Relaxed crystal structures

Li2SrCu2N2 (I41/amd), relaxed in r2SCAN:
{"group": "I4_1/amd", "origin": 2, "cell": {"a": 3.681, "c": 27.795}, "sites": [["Li", "8e", 0, 0.25, 0.7722], ["Sr", "4a", 0, 0.75, 0.125], ["Cu", "8e", 0, 0.25, 0.3035], ["N", "8e", 0, 0.25, 0.0555]]}

Li13Cu2N5 (P6/mmm), relaxed in r2SCAN:
{"group": "P6/mmm", "cell": {"a": 3.643, "c": 18.771}, "sites": [["N", "1a", 0, 0, 0], ["Li", "2e", 0, 0, 0.1028], ["N", "2e", 0, 0, 0.2026], ["Cu", "2e", 0, 0, 0.3013], ["N", "2e", 0, 0, 0.4], ["Li", "1b", 0, 0, 0.5], ["Li", "2c", "1/3", "2/3", 0], ["Li", "4h", "1/3", "2/3", 0.2093], ["Li", "4h", "1/3", "2/3", 0.3933]]}

Li2CuBN2 (P-3m1), relaxed in r2SCAN:
{"group": "P-3m1", "cell": {"a": 3.596, "c": 6.253}, "sites": [["B", "1a", 0, 0, 0], ["Cu", "1b", 0, 0, 0.5], ["N", "2c", 0, 0, 0.2118], ["Li", "2d", "1/3", "2/3", 0.2275]]}

Li3BN2 (P-3m1), relaxed in r2SCAN:
{"group": "P-3m1", "cell": {"a": 3.612, "c": 6.354}, "sites": [["B", "1a", 0, 0, 0], ["Li", "1b", 0, 0, 0.5], ["N", "2c", 0, 0, 0.2102], ["Li", "2d", "1/3", "2/3", 0.2]]}

Li10Cu2BN5 (R-3m), relaxed in r2SCAN:
{"group": "R-3m", "cell": {"a": 3.605, "c": 47.862}, "sites": [["N", "3a", 0, 0, 0], ["B", "3b", 0, 0, 0.5], ["Cu", "6c", 0, 0, 0.0384], ["N", "6c", 0, 0, 0.0771], ["N", "6c", 0, 0, 0.4719], ["Li", "6c", 0, 0, 0.3401], ["Li", "6c", 0, 0, 0.416], ["Li", "6c", 0, 0, 0.2655], ["Li", "6c", 0, 0, 0.1152], ["Li", "6c", 0, 0, 0.1942]]}

Li10Cu2BN5 (R-3m), relaxed in HSE06:
{"group": "R-3m", "cell": {"a": 3.594, "c": 48.05}, "sites": [["N", "3a", 0, 0, 0], ["B", "3b", 0, 0, 0.5], ["Cu", "6c", 0, 0, 0.0385], ["N", "6c", 0, 0, 0.0773], ["N", "6c", 0, 0, 0.4721], ["Li", "6c", 0, 0, 0.3396], ["Li", "6c", 0, 0, 0.4161], ["Li", "6c", 0, 0, 0.2647], ["Li", "6c", 0, 0, 0.1152], ["Li", "6c", 0, 0, 0.1945]]}

Li6CuN3 (P2/c), relaxed in r2SCAN:
{"group": "P2/c", "cell": {"a": 11.098, "b": 3.576, "c": 6.244, "beta": 90.09}, "sites": [["Li", "4g", 0.1442, 0.2222, 0.4201], ["Li", "4g", 0.3259, 0.2634, 0.7498], ["Li", "4g", 0.4902, 0.2489, 0.0837], ["Cu", "2e", 0, 0.7207, 0.25], ["N", "2f", 0.5, 0.7485, 0.25], ["N", "4g", 0.156, 0.2767, 0.7499]]}

Li10Cu2BN5 (P-3m1), relaxed in r2SCAN:
{"group": "P-3m1", "cell": {"a": 3.64, "c": 17.471}, "sites": [["N", "1a", 0, 0, 0], ["B", "1b", 0, 0, 0.5], ["Cu", "2c", 0, 0, 0.1052], ["N", "2c", 0, 0, 0.2109], ["Li", "2c", 0, 0, 0.3184], ["N", "2c", 0, 0, 0.4236], ["Li", "2d", "1/3", "2/3", 0.0176], ["Li", "2d", "1/3", "2/3", 0.2148], ["Li", "2d", "1/3", "2/3", 0.8085], ["Li", "2d", "1/3", "2/3", 0.5729]]}

Li10Cu2BN5 (C2/m), relaxed in r2SCAN:
{"group": "I2/m", "cell": {"a": 7.263, "b": 3.501, "c": 20.776, "beta": 123.12}, "sites": [["N", "2a", 0, 0, 0], ["B", "2c", 0, 0, 0.5], ["Cu", "4i", 0.0328, 0, 0.0959], ["N", "4i", 0.0199, 0, 0.1804], ["N", "4i", -0.001, 0, 0.4349], ["Li", "4i", 0.1503, 0.5, -0.0002], ["Li", "4i", 0.2399, 0.5, 0.2099], ["Li", "4i", 0.1495, 0.5, 0.4239], ["Li", "4i", 0.1965, 0.5, 0.5948], ["Li", "4i", 0.1058, 0.5, 0.8219]]}
